Relaxed structures from a DFT study of these cases, among others:
- HfCl4 adsorbed on a full inhibitor layer of (dimethylamino)trimethylsilane (bound by SiMe3(NMe2) + H* → SiC3H9* + C2H7N; 3.4 per nm²) on amorphous InGaZnO4 with 6.9 OH per nm²
- the reaction HfCl4 → HfCl3* + Cl* at a full inhibitor layer of (dimethylamino)trimethylsilane (bound by SiMe3(NMe2) + H* → SiC3H9* + C2H7N; 3.4 per nm²) on amorphous InGaZnO4 with 6.9 OH per nm²
- the reaction O-H* + HfCl4 → O-HfCl3* + HCl at a full inhibitor layer of (dimethylamino)trimethylsilane (bound by SiMe3(NMe2) + H* → SiC3H9* + C2H7N; 3.4 per nm²) on amorphous InGaZnO4 with 6.9 OH per nm²
- the reaction O-[C3H9Si]* + HfCl4 → O-HfCl3* + [C3H9Si]Cl at a full inhibitor layer of (dimethylamino)trimethylsilane (bound by SiMe3(NMe2) + H* → SiC3H9* + C2H7N; 3.4 per nm²) on amorphous InGaZnO4 with 6.9 OH per nm²
- HfCl4 adsorbed on a full inhibitor layer of (dimethylamino)trimethylsilane (bound by SiMe3(NMe2) + H* → SiC3H9* + C2H7N; 3.4 per nm²), less one molecule per cell, on amorphous InGaZnO4 with 6.9 OH per nm²
- the reaction HfCl4 → HfCl3* + Cl* at a full inhibitor layer of (dimethylamino)trimethylsilane (bound by SiMe3(NMe2) + H* → SiC3H9* + C2H7N; 3.4 per nm²), less one molecule per cell, on amorphous InGaZnO4 with 6.9 OH per nm²
- the reaction O-H* + HfCl4 → O-HfCl3* + HCl at a full inhibitor layer of (dimethylamino)trimethylsilane (bound by SiMe3(NMe2) + H* → SiC3H9* + C2H7N; 3.4 per nm²), less one molecule per cell, on amorphous InGaZnO4 with 6.9 OH per nm²
- the reaction HfCl4 → HfCl4* (between the inhibitors) at a full inhibitor layer of (dimethylamino)trimethylsilane (bound by SiMe3(NMe2) + H* → SiC3H9* + C2H7N; 3.4 per nm²), less one molecule per cell, on amorphous InGaZnO4 with 6.9 OH per nm²

They can include metastable forms and reference structures, such as a clean host or a free molecule. Learned potentials proposed many of the starting structures, and made any amorphous part.

A slab (C9Cl4Ga12H38HfIn12O55Si3Zn12), relaxed in r2SCAN+rVV10 with the first 49 atoms held:
146
Lattice="10.829 0 0 0.3179 10.7511 0 0 0 30" pbc="T T F"
H 6.159 1.301 6.038
H 9.985 6.903 6
O 6.706 1.677 6.732
H 1.831 8.44 6.737
O 10.09 6.826 6.95
O 8.868 9.608 7.05
H 6.772 5.285 7.134
O 2.513 8.651 7.381
H 3.297 10.146 7.561
Zn 3.717 7.121 7.902
Zn 6.086 3.032 8.03
O 6.423 4.947 7.963
O 2.601 5.678 8.016
In 7.698 0.346 8.124
Zn 0.766 6.134 8.088
Ga 9.493 8.29 8.071
O 3.888 10.652 8.162
O 5.386 7.717 8.442
O 4.489 2.702 9.114
O 0.259 7.92 9.051
O 1.716 3.176 9.243
Zn 1.709 9.127 9.236
Ga 4.83 9.322 9.173
O 7.258 2.042 9.269
In 2.622 1.39 9.402
H 9.552 5.044 9.396
O 10.501 5.272 9.447
O 6.345 10.305 9.376
O 8.415 7.617 9.45
In 3.377 4.463 9.578
In 6.727 6.307 9.645
O 9.246 10.389 9.787
O 0.994 0.127 9.881
O 3.435 8.629 10.243
In 5.629 1.426 10.6
O 8.09 4.944 10.619
O 4.987 5.459 10.582
Ga 10.218 0.599 10.681
O 9.913 2.411 10.734
Zn 8.079 2.971 10.749
In 10.23 7.105 10.838
In 7.68 9.351 10.783
In 0.573 3.853 10.89
O 3.678 0.929 11.12
O 2.184 5.177 11.183
Zn 4.381 7.154 11.381
O 6.287 7.765 11.385
O 6.467 2.804 11.964
Zn 2.419 8.977 11.968
O 0.559 8.526 11.868
O 6.603 0.106 11.964
Zn 5.724 4.612 12.244
O 10.365 5.545 12.205
O 1.541 2.373 12.305
Ga 8.644 4.962 12.434
O 8.776 8.305 12.396
O 10.023 0.368 12.537
Ga 2.948 1.253 12.816
O 3.27 7.36 12.904
Ga 10.216 9.347 13.052
O 7.164 5.717 13.198
Ga 7.179 7.564 13.249
O 8.977 3.342 13.254
In 2.307 5.45 13.282
O 2.961 10.202 13.317
O 4.23 4.616 13.504
In 6.634 1.299 13.587
H 10.932 6.373 13.628
In 10.774 2.171 13.664
O 4.428 1.666 13.921
O 5.9 8.625 14.045
Zn 4.051 8.675 14.136
O 0.752 6.553 14.348
Ga 4.766 3.346 14.673
O 1.093 4.018 14.662
O 6.599 3.071 14.816
O 10.7 9.581 14.796
O 1.483 1.297 14.892
Zn 1.736 10.193 14.867
O 7.508 0.027 14.994
Ga 8.383 3.399 15.054
H 4.463 0.428 15.208
O 8.004 7.834 15.172
O 9.59 2.083 15.495
Ga 6.807 9.333 15.504
O 9.055 4.973 15.67
Ga 0.156 5.284 15.752
O 5.011 10.451 15.829
Zn 9.227 0.238 15.862
Cl 2.588 8.372 15.993
O 3.728 3.656 16.173
In 1.849 2.71 16.291
Ga 8.567 6.628 16.432
Zn 10.919 8.474 16.403
H 5.402 5.552 16.729
O 10.399 6.759 16.822
H 4.283 3.354 16.925
O 0.867 4.268 17.303
H 4.703 7.016 17.429
O 6.508 9.347 17.376
O 10.41 10.079 17.377
Cl 5.8 2.169 17.506
O 2.846 1.164 17.558
C 5.064 6.011 17.665
Hf 4.683 0.025 17.902
H 2.155 0.589 17.92
H 6.934 8.604 17.856
H 4.216 5.435 18.033
O 7.674 6.879 17.974
H 2.409 6.745 18.11
H 8.017 1.332 18.274
H 9.595 2.116 18.389
H 7.566 3.864 18.804
C 8.935 1.38 18.863
Si 1.1 4.778 18.903
Si 6.492 6.132 18.859
Cl 3.535 9.212 18.92
C 1.78 6.501 18.962
H 0.97 7.232 19.002
Si 10.092 10.481 18.972
H 3.282 3.538 19.173
H 9.607 5.417 19.312
C 7.009 4.47 19.518
H 9.429 8.156 19.525
H 8.021 9.221 19.543
H 1.23 0.607 19.671
C 2.316 3.594 19.682
H 8.644 1.757 19.846
H 1.928 2.577 19.763
H 6.131 3.888 19.81
C 10.325 4.772 19.822
C 9.078 9.156 19.792
H 9.88 3.785 19.94
H 2.395 6.636 19.856
C 0.781 10.674 20.036
Cl 5.674 0.298 20.084
H 5.822 8.213 20.126
C 6.1 7.182 20.344
H 1.27 9.726 20.258
H 7.63 4.599 20.405
H 2.517 3.937 20.702
H 10.486 5.192 20.82
H 5.265 6.733 20.89
H 9.152 9.26 20.878
H 0.108 0.338 20.986
H 6.961 7.2 21.018

A slab (C9Cl4Ga12H38HfIn12O55Si3Zn12), relaxed in r2SCAN+rVV10 with the first 49 atoms held:
146
Lattice="10.829 0 0 0.3179 10.7511 0 0 0 30" pbc="T T F"
H 6.159 1.301 6.038
H 9.985 6.903 6
O 6.706 1.677 6.732
H 1.831 8.44 6.737
O 10.09 6.826 6.95
O 8.868 9.608 7.05
H 6.772 5.285 7.134
O 2.513 8.651 7.381
H 3.297 10.146 7.561
Zn 3.717 7.121 7.902
Zn 6.086 3.032 8.03
O 6.423 4.947 7.963
O 2.601 5.678 8.016
In 7.698 0.346 8.124
Zn 0.766 6.134 8.088
Ga 9.493 8.29 8.071
O 3.888 10.652 8.162
O 5.386 7.717 8.442
O 4.489 2.702 9.114
O 0.259 7.92 9.051
O 1.716 3.176 9.243
Zn 1.709 9.127 9.236
Ga 4.83 9.322 9.173
O 7.258 2.042 9.269
In 2.622 1.39 9.402
H 9.552 5.044 9.396
O 10.501 5.272 9.447
O 6.345 10.305 9.376
O 8.415 7.617 9.45
In 3.377 4.463 9.578
In 6.727 6.307 9.645
O 9.246 10.389 9.787
O 0.994 0.127 9.881
O 3.435 8.629 10.243
In 5.629 1.426 10.6
O 8.09 4.944 10.619
O 4.987 5.459 10.582
Ga 10.218 0.599 10.681
O 9.913 2.411 10.734
Zn 8.079 2.971 10.749
In 10.23 7.105 10.838
In 7.68 9.351 10.783
In 0.573 3.853 10.89
O 3.678 0.929 11.12
O 2.184 5.177 11.183
Zn 4.381 7.154 11.381
O 6.287 7.765 11.385
O 6.467 2.804 11.964
Zn 2.419 8.977 11.968
O 0.551 8.533 11.863
O 6.601 0.087 11.98
O 1.537 2.351 12.202
O 10.394 5.532 12.201
Zn 5.672 4.571 12.294
Ga 8.674 4.969 12.441
O 8.753 8.298 12.446
O 9.953 0.363 12.514
Ga 2.92 1.215 12.857
O 3.318 7.353 12.912
Ga 7.095 7.529 13.06
Ga 10.229 9.35 13.056
O 7.177 5.712 13.211
O 8.891 3.327 13.265
In 2.308 5.444 13.278
O 3.041 10.142 13.301
In 10.729 2.176 13.505
In 6.586 1.281 13.614
O 4.251 4.606 13.647
O 4.462 1.656 13.855
O 6.041 8.478 14.178
Zn 4.129 8.622 14.207
O 0.894 4.088 14.507
O 1.548 1.294 14.646
Ga 4.723 3.239 14.758
O 1.341 6.584 14.791
O 10.748 9.614 14.776
Zn 1.819 10.173 14.925
O 6.59 2.963 15.022
O 7.489 0.053 15.08
Ga 8.391 3.432 15.088
H 1.847 7.288 15.255
O 9.749 2.182 15.482
Ga 6.929 9.262 15.615
O 9.034 5.038 15.675
Ga 0.183 5.408 15.745
O 2.812 8.689 15.69
Zn 9.213 0.398 15.887
O 8.292 8.072 15.886
In 1.423 2.69 16.129
O 3.579 3.151 16.227
Zn 10.28 8.557 16.32
H 3.299 8.86 16.512
O 5.422 9.458 16.602
Ga 8.592 6.484 16.797
H 3.842 3.779 16.916
O 10.428 6.792 16.904
H 5.203 5.607 17.065
O 0.832 4.348 17.223
H 5.476 10.014 17.382
O 10.419 10.231 17.359
H 5.957 4.048 17.512
O 1.478 1.251 17.701
H 3.059 6.314 17.751
H 5.065 1.481 17.881
C 5.426 4.924 17.893
H 7.948 9.791 17.94
H 2.406 1.199 17.971
H 1.598 7.253 18.055
Cl 8.209 2.111 18.24
O 7.759 6.398 18.346
H 4.488 4.618 18.361
C 2.241 6.476 18.458
Si 1.266 4.926 18.75
H 3.097 3.184 18.899
Hf 0.755 10.525 18.866
C 5.239 1.504 18.961
Cl 3.032 9.709 18.985
C 7.595 9.899 18.965
H 6.704 9.283 19.084
Si 6.474 5.832 19.157
H 5.027 7.864 19.191
H 5.139 2.538 19.293
Si 6.93 0.906 19.431
H 9.894 5.858 19.445
H 2.672 6.86 19.382
H 4.469 0.913 19.461
C 2.384 3.667 19.568
H 8.375 9.472 19.6
C 10.593 5.109 19.813
H 10.082 4.146 19.877
C 5.474 7.196 19.928
H 1.807 2.879 20.051
Cl 10.845 8.601 20.07
H 7.669 3.919 20.205
H 2.97 4.171 20.345
C 7.015 4.719 20.546
H 4.66 6.773 20.523
Cl 10.678 1.306 20.555
H 6.094 7.786 20.608
H 10.889 5.396 20.826
H 6.152 4.279 21.054
C 7.215 1.139 21.246
H 7.569 5.304 21.285
H 8.188 0.759 21.552
H 7.123 2.172 21.576
H 6.446 0.551 21.759

A slab (C6Cl3Ga12H29HfIn12O55Si2Zn12), relaxed in r2SCAN+rVV10 with the first 49 atoms held:
132
Lattice="10.829 0 0 0.3179 10.7511 0 0 0 30" pbc="T T F"
H 6.159 1.301 6.038
H 9.985 6.903 6
O 6.706 1.677 6.732
H 1.831 8.44 6.737
O 10.09 6.826 6.95
O 8.868 9.608 7.05
H 6.772 5.285 7.134
O 2.513 8.651 7.381
H 3.297 10.146 7.561
Zn 3.717 7.121 7.902
Zn 6.086 3.032 8.03
O 6.423 4.947 7.963
O 2.601 5.678 8.016
In 7.698 0.346 8.124
Zn 0.766 6.134 8.088
Ga 9.493 8.29 8.071
O 3.888 10.652 8.162
O 5.386 7.717 8.442
O 4.489 2.702 9.114
O 0.259 7.92 9.051
O 1.716 3.176 9.243
Zn 1.709 9.127 9.236
Ga 4.83 9.322 9.173
O 7.258 2.042 9.269
In 2.622 1.39 9.402
H 9.552 5.044 9.396
O 10.501 5.272 9.447
O 6.345 10.305 9.376
O 8.415 7.617 9.45
In 3.377 4.463 9.578
In 6.727 6.307 9.645
O 9.246 10.389 9.787
O 0.994 0.127 9.881
O 3.435 8.629 10.243
In 5.629 1.426 10.6
O 8.09 4.944 10.619
O 4.987 5.459 10.582
Ga 10.218 0.599 10.681
O 9.913 2.411 10.734
Zn 8.079 2.971 10.749
In 10.23 7.105 10.838
In 7.68 9.351 10.783
In 0.573 3.853 10.89
O 3.678 0.929 11.12
O 2.184 5.177 11.183
Zn 4.381 7.154 11.381
O 6.287 7.765 11.385
O 6.467 2.804 11.964
Zn 2.419 8.977 11.968
O 0.549 8.53 11.87
O 6.586 0.081 11.972
O 1.542 2.353 12.206
O 10.398 5.537 12.201
Zn 5.673 4.569 12.302
Ga 8.676 4.982 12.443
O 9.969 0.364 12.522
O 8.743 8.308 12.468
Ga 2.921 1.221 12.854
O 3.314 7.351 12.904
Ga 7.078 7.542 13.075
Ga 10.233 9.352 13.061
O 8.898 3.32 13.223
O 7.169 5.72 13.203
In 2.322 5.433 13.276
O 3.016 10.153 13.302
In 10.747 2.19 13.52
In 6.559 1.274 13.607
O 4.258 4.602 13.668
O 4.451 1.666 13.859
O 6.011 8.461 14.219
Zn 4.109 8.619 14.182
O 0.947 4.084 14.509
O 1.55 1.314 14.686
O 1.332 6.62 14.747
Ga 4.727 3.237 14.787
O 10.736 9.619 14.801
Zn 1.818 10.192 14.945
O 6.598 2.962 15.02
Ga 8.396 3.444 15.045
O 7.753 10.736 15.014
H 1.848 7.292 15.239
O 9.704 2.165 15.453
O 9.097 5.064 15.511
Zn 9.164 0.377 15.741
Ga 0.204 5.422 15.704
O 2.862 8.74 15.705
Ga 6.894 9.232 15.671
O 8.209 7.997 15.972
In 1.459 2.719 16.178
O 3.614 3.133 16.276
Zn 10.189 8.537 16.312
H 3.376 8.909 16.51
Ga 8.607 6.38 16.771
O 5.483 9.521 16.77
O 10.432 6.787 16.886
H 3.977 3.534 17.081
O 0.842 4.41 17.212
O 9.969 10.166 17.362
H 5.217 4.89 17.469
H 3.297 6.031 17.466
H 5.714 9.844 17.646
O 1.238 1.266 17.703
H 2.051 7.23 17.826
H 2.06 0.788 17.88
O 7.855 5.693 18.19
C 2.591 6.371 18.227
H 5.888 3.478 18.329
C 5.414 4.456 18.456
H 5.45 7.705 18.599
Si 1.352 5.059 18.688
Hf 10.51 0.266 18.822
Cl 9.425 2.399 18.787
H 4.479 4.349 19.003
H 2.777 2.984 19.129
H 3.163 6.727 19.085
Si 6.636 5.627 19.265
Cl 1.97 9.675 19.333
H 10.547 6.767 19.447
C 5.905 7.322 19.516
C 2.102 3.65 19.669
H 9.939 5.129 19.714
C 10.829 5.758 19.746
H 6.698 8.013 19.818
H 1.295 3.037 20.077
H 5.144 7.339 20.301
H 2.655 4.058 20.521
H 7.735 3.969 20.736
Cl 9.67 10.185 20.712
H 0.349 5.794 20.782
C 7.24 4.932 20.877
H 7.952 5.611 21.353
H 6.408 4.786 21.571
